Relaxed crystal structures

La5Si3O13 (P63/m), relaxed in r2SCAN:
{"group": "P6_3/m", "cell": {"a": 9.787, "c": 7.215}, "sites": [["La", "4f", "1/3", "2/3", 0.0085], ["La", "6h", 0.0118, 0.2435, 0.25], ["Si", "6h", 0.4, 0.3676, 0.25], ["O", "2a", 0, 0, 0.25], ["O", "6h", 0.1585, 0.6822, 0.25], ["O", "6h", 0.5298, 0.122, 0.25], ["O", "12i", 0.093, 0.344, 0.5693]]}

Ca5FeSi6O18 (P-1), relaxed in r2SCAN:
{"group": "P-1", "cell": {"a": 7.245, "b": 7.856, "c": 7.86, "alpha": 89, "beta": 62.77, "gamma": 76.49}, "sites": [["Ca", "1a", 0, 0, 0], ["Ca", "2i", 0.2053, 0.7013, 0.2542], ["Ca", "2i", 0.3087, 0.3003, 0.7495], ["Fe", "1d", 0.5, 0, 0], ["Si", "2i", 0.0343, 0.3099, 0.2264], ["Si", "2i", 0.2498, 0.1025, 0.4542], ["Si", "2i", 0.4109, 0.694, 0.7636], ["O", "2i", 0.0226, 0.514, 0.211], ["O", "2i", 0.0618, 0.2365, 0.4135], ["O", "2i", 0.1321, 0.1, 0.6844], ["O", "2i", 0.192, 0.7279, 0.7409], ["O", "2i", 0.2161, 0.1798, 0.0365], ["O", "2i", 0.343, 0.8118, 0.9594], ["O", "2i", 0.3625, 0.9269, 0.3066], ["O", "2i", 0.4249, 0.2205, 0.4201], ["O", "2i", 0.4939, 0.5121, 0.2475]]}

BaGd2Si3O10 (P21/m), relaxed in r2SCAN:
{"group": "P2_1/m", "cell": {"a": 5.451, "b": 12.248, "c": 6.94, "beta": 106.4}, "sites": [["Ba", "2e", 0.2361, 0.25, 0.4841], ["Gd", "4f", 0.1612, 0.5976, 0.1872], ["Si", "2e", 0.4148, 0.25, 0.0113], ["Si", "4f", 0.3047, 0.5638, 0.7146], ["O", "2e", 0.1243, 0.25, 0.8662], ["O", "2e", 0.6207, 0.25, 0.8839], ["O", "4f", 0.1027, 0.5538, 0.8492], ["O", "4f", 0.1684, 0.626, 0.5073], ["O", "4f", 0.4253, 0.0531, 0.6878], ["O", "4f", 0.4505, 0.1428, 0.1593]]}

Ba2VSi2O8 (P4bm), relaxed in r2SCAN:
{"group": "P4bm", "cell": {"a": 8.503, "c": 5.229}, "sites": [["Ba", "4c", 0.1717, 0.6717, 0], ["V", "2a", 0, 0, 0.4608], ["Si", "4c", 0.3704, 0.8704, 0.4779], ["O", "2a", 0, 0, 0.7716], ["O", "2b", 0.5, 0, 0.3657], ["O", "4c", 0.3714, 0.8714, 0.7827], ["O", "8d", 0.0775, 0.2054, 0.3457]]}

Li2V2Si5O13 (P-1), relaxed in r2SCAN:
{"group": "P-1", "cell": {"a": 7.37, "b": 7.437, "c": 9.886, "alpha": 83.9, "beta": 68.35, "gamma": 75.08}, "sites": [["Li", "2i", 0.173, 0.4025, 0.2391], ["Li", "2i", 0.1953, 0.0713, 0.3432], ["V", "2i", 0.0381, 0.1513, 0.0974], ["V", "2i", 0.4366, 0.854, 0.9064], ["Si", "2i", 0.1676, 0.2129, 0.7566], ["Si", "2i", 0.2084, 0.686, 0.5452], ["Si", "2i", 0.2524, 0.7597, 0.2331], ["Si", "2i", 0.3207, 0.4542, 0.9059], ["Si", "2i", 0.3762, 0.2843, 0.4514], ["O", "2i", 0.0191, 0.7617, 0.6853], ["O", "2i", 0.0586, 0.6883, 0.2423], ["O", "2i", 0.1642, 0.0434, 0.8735], ["O", "2i", 0.2403, 0.3829, 0.7923], ["O", "2i", 0.2115, 0.4839, 0.4943], ["O", "2i", 0.2079, 0.8213, 0.3999], ["O", "2i", 0.2351, 0.6746, 0.9298], ["O", "2i", 0.2844, 0.3132, 0.0454], ["O", "2i", 0.3043, 0.1444, 0.5907], ["O", "2i", 0.29, 0.9419, 0.1328], ["O", "2i", 0.3764, 0.209, 0.3071], ["O", "2i", 0.4106, 0.6813, 0.57], ["O", "2i", 0.4341, 0.5788, 0.1807]]}

Li2MnSi4O10 (P-1), relaxed in r2SCAN:
{"group": "P-1", "cell": {"a": 6.726, "b": 7.657, "c": 9.587, "alpha": 65.51, "beta": 76.98, "gamma": 63.11}, "sites": [["Li", "2i", -0.035, 0.2814, 0.4508], ["Li", "2i", 0.405, 0.2647, 0.0512], ["Mn", "2i", 0.4104, 0.8124, 0.5729], ["Si", "2i", 0.0613, 0.7911, 0.8517], ["Si", "2i", 0.2386, 0.5575, 0.1757], ["Si", "2i", 0.1947, 0.1636, 0.7209], ["Si", "2i", 0.3619, 0.8571, 0.2298], ["O", "2i", -0.0231, 0.3871, 0.7045], ["O", "2i", 0.2144, 0.1065, 0.1306], ["O", "2i", 0.1245, 0.9773, 0.8437], ["O", "2i", 0.1488, 0.7263, 0.706], ["O", "2i", 0.1564, 0.5965, 0.0124], ["O", "2i", 0.2847, 0.7851, 0.4056], ["O", "2i", 0.2734, 0.1387, 0.5568], ["O", "2i", 0.3608, 0.7172, 0.1381], ["O", "2i", 0.4086, 0.3196, 0.2343], ["O", "2i", 0.385, 0.1578, 0.8023]]}

Li2MgFeSi5O13 (P-1), relaxed in r2SCAN:
{"group": "P-1", "cell": {"a": 7.584, "b": 7.528, "c": 9.796, "alpha": 84.57, "beta": 66.74, "gamma": 74.53}, "sites": [["Li", "2i", 0.1642, 0.3914, 0.2348], ["Li", "2i", 0.1953, 0.0838, 0.3825], ["Mg", "2i", 0.0316, 0.1562, 0.1113], ["Fe", "2i", 0.3771, 0.8516, 0.8927], ["Si", "2i", 0.146, 0.2179, 0.7455], ["Si", "2i", 0.2181, 0.7041, 0.5306], ["Si", "2i", 0.2676, 0.7583, 0.2139], ["Si", "2i", 0.2903, 0.4483, 0.9002], ["Si", "2i", 0.379, 0.2934, 0.4413], ["O", "2i", 0.0171, 0.7808, 0.6677], ["O", "2i", 0.08, 0.6716, 0.2404], ["O", "2i", 0.1399, 0.0464, 0.8564], ["O", "2i", 0.2516, 0.3675, 0.766], ["O", "2i", 0.235, 0.4997, 0.4784], ["O", "2i", 0.228, 0.8308, 0.3804], ["O", "2i", 0.2121, 0.6696, 0.9068], ["O", "2i", 0.2053, 0.3335, 0.0452], ["O", "2i", 0.2657, 0.1567, 0.5678], ["O", "2i", 0.2734, 0.9297, 0.1029], ["O", "2i", 0.3891, 0.221, 0.2884], ["O", "2i", 0.4087, 0.7103, 0.5616], ["O", "2i", 0.4647, 0.593, 0.1574]]}

Li2MgVSi5O13 (P-1), relaxed in r2SCAN:
{"group": "P-1", "cell": {"a": 7.587, "b": 7.675, "c": 9.74, "alpha": 83.47, "beta": 68.65, "gamma": 70.6}, "sites": [["Li", "2i", 0.1592, 0.393, 0.2405], ["Li", "2i", 0.211, 0.0662, 0.3325], ["Mg", "2i", 0.0045, 0.1304, 0.1098], ["V", "2i", 0.4221, 0.834, 0.9067], ["Si", "2i", 0.1588, 0.2265, 0.7659], ["Si", "2i", 0.2037, 0.6964, 0.553], ["Si", "2i", 0.2377, 0.7527, 0.2429], ["Si", "2i", 0.3258, 0.4566, 0.9041], ["Si", "2i", 0.3796, 0.2876, 0.4569], ["O", "2i", 0.0165, 0.7688, 0.699], ["O", "2i", 0.0616, 0.672, 0.2493], ["O", "2i", 0.1531, 0.0552, 0.8791], ["O", "2i", 0.2037, 0.3909, 0.8223], ["O", "2i", 0.2194, 0.4941, 0.5054], ["O", "2i", 0.1784, 0.8309, 0.4106], ["O", "2i", 0.2326, 0.6778, 0.9243], ["O", "2i", 0.3284, 0.3301, 0.0466], ["O", "2i", 0.3164, 0.1581, 0.6015], ["O", "2i", 0.2527, 0.9253, 0.1346], ["O", "2i", 0.3688, 0.213, 0.3148], ["O", "2i", 0.4031, 0.6994, 0.5719], ["O", "2i", 0.4421, 0.5846, 0.2091]]}
